Relaxed surfaces of Ba3SbN (P63/mmc)

Miller indices refer to the conventional cell with roughly a = 7.6 Å, c = 6.7 Å. A slab's termination, or an adsorbate's site, needn't be the most stable one. Unless it was free, the lattice is the bulk crystal's, which may come from another functional.

A (10-10) slab (12 Ba, 4 N and 4 Sb atoms), relaxed in r2SCAN+rVV10:
20
Lattice="6.6267 0 0 0 7.5286 0 0 0 26.6667" pbc="T T F"
Ba 1.657 0 8.014
Sb 1.657 3.764 8.241
Ba 4.97 1.94 9.045
Ba 4.97 5.588 9.045
N 3.334 0 9.973
N 6.606 0 9.973
Ba 1.657 1.801 11.135
Ba 1.657 5.727 11.135
Ba 4.97 0 12.085
Sb 4.97 3.764 12.221
Sb 1.657 0 14.446
Ba 1.657 3.764 14.582
Ba 4.97 1.963 15.532
Ba 4.97 5.566 15.532
N 0.021 3.764 16.693
N 3.293 3.764 16.693
Ba 1.657 1.824 17.622
Ba 1.657 5.705 17.622
Sb 4.97 0 18.426
Ba 4.97 3.764 18.653

A (21-30) slab (30 Ba, 10 N and 10 Sb atoms), relaxed in r2SCAN+rVV10:
50
Lattice="6.6267 0 0 0 19.9189 0 0 0 29.6097" pbc="T T F"
Ba 1.657 0.883 8.058
Ba 4.97 18.474 8.519
Sb 1.657 4.127 9.345
Ba 4.97 2.205 9.601
N 0 0.036 9.757
N 3.313 0.036 9.757
Ba 1.657 7.822 10.386
Ba 1.657 17.801 10.514
Ba 4.97 5.692 10.712
Sb 4.97 16.065 10.91
Ba 1.657 1.381 11.554
Sb 1.657 11.162 11.814
Ba 4.97 9.369 12.041
Ba 4.97 19.348 11.97
N 3.33 7.124 12.22
N 6.611 7.124 12.22
Ba 1.657 5.081 12.75
Ba 1.657 14.796 12.782
Sb 4.97 2.913 13.119
Ba 4.97 12.959 13.102
Ba 1.657 8.465 13.912
Sb 1.657 18.62 13.974
Ba 4.97 6.457 14.205
Ba 4.97 16.295 14.435
N 0 14.228 14.805
N 3.313 14.228 14.805
Ba 1.657 12.161 15.175
Ba 1.657 2.08 15.405
Sb 4.97 9.835 15.636
Ba 4.97 0.072 15.698
Sb 1.657 5.624 16.491
Ba 1.657 15.496 16.508
Ba 4.97 13.66 16.828
Ba 4.97 3.456 16.86
N 0.016 1.413 17.389
N 3.297 1.413 17.389
Ba 1.657 9.108 17.64
Ba 1.657 19.087 17.569
Sb 4.97 17.294 17.796
Ba 4.97 7.156 18.055
Sb 1.657 12.39 18.7
Ba 1.657 2.845 18.898
Ba 4.97 10.655 19.096
Ba 4.97 0.715 19.224
N 0 8.501 19.853
N 3.314 8.501 19.853
Ba 1.657 6.331 20.008
Sb 4.97 4.409 20.265
Ba 1.657 9.981 21.091
Ba 4.97 7.654 21.552

A (11-20) slab (18 Ba, 6 N and 6 Sb atoms), relaxed in r2SCAN+rVV10:
30
Lattice="6.6267 0 0 0 13.04 0 0 0 26.951" pbc="T T F"
Ba 4.97 5.343 8.073
Ba 1.657 7.697 8.073
N 0 6.52 9.58
N 3.313 6.52 9.58
Ba 1.657 4.283 9.891
Ba 4.97 8.757 9.891
Sb 4.97 2.486 9.972
Sb 1.657 10.554 9.972
Ba 1.657 0.938 11.588
Ba 4.97 5.534 11.591
Ba 1.657 7.506 11.591
Ba 4.97 12.102 11.588
N 0 0 13.476
N 3.313 0 13.476
Ba 4.97 2.105 13.476
Sb 1.657 4.378 13.476
Sb 4.97 8.662 13.476
Ba 1.657 10.935 13.476
Ba 1.657 0.938 15.363
Ba 4.97 5.534 15.36
Ba 1.657 7.506 15.36
Ba 4.97 12.102 15.363
Sb 4.97 2.486 16.979
Sb 1.657 10.554 16.979
Ba 1.657 4.283 17.06
Ba 4.97 8.757 17.06
N 0 6.52 17.371
N 3.313 6.52 17.371
Ba 4.97 5.343 18.878
Ba 1.657 7.697 18.878

A (10-11) slab (18 Ba, 6 N and 6 Sb atoms), relaxed in r2SCAN+rVV10 with the first 13 atoms held:
30
Lattice="7.5286 0 0 3.7643 9.2964 0 0 0 29.7428" pbc="T T F"
Ba 5.576 5.02 12.548
Ba 9.482 5.02 12.548
N 3.764 6.935 12.964
Ba 5.576 8.849 13.381
Ba 9.482 8.849 13.381
Sb 3.764 2.705 14.901
Ba 7.529 2.648 14.959
N 0 0 15.288
Ba 3.764 6.649 15.617
Sb 7.529 6.591 15.675
Ba 1.811 0.448 17.195
Ba 5.717 0.448 17.195
N 7.529 2.362 17.612
Ba 3.758 0.064 7.502
N 3.761 2.168 8.414
Ba 1.941 3.895 8.834
Ba 5.584 3.892 8.835
Sb 7.528 7.192 10.239
Ba 3.764 7.326 10.341
N 3.762 4.584 10.516
Ba 3.761 1.77 10.991
Sb 7.527 1.922 11.129
Ba 5.634 4.255 17.868
Ba 9.201 4.316 18.264
Sb 3.735 7.364 19.3
Ba 7.535 7.263 19.87
Sb 3.741 1.914 19.997
N 6.994 4.764 20.041
Ba 7.462 1.999 20.288
Ba 4.922 4.853 21.415
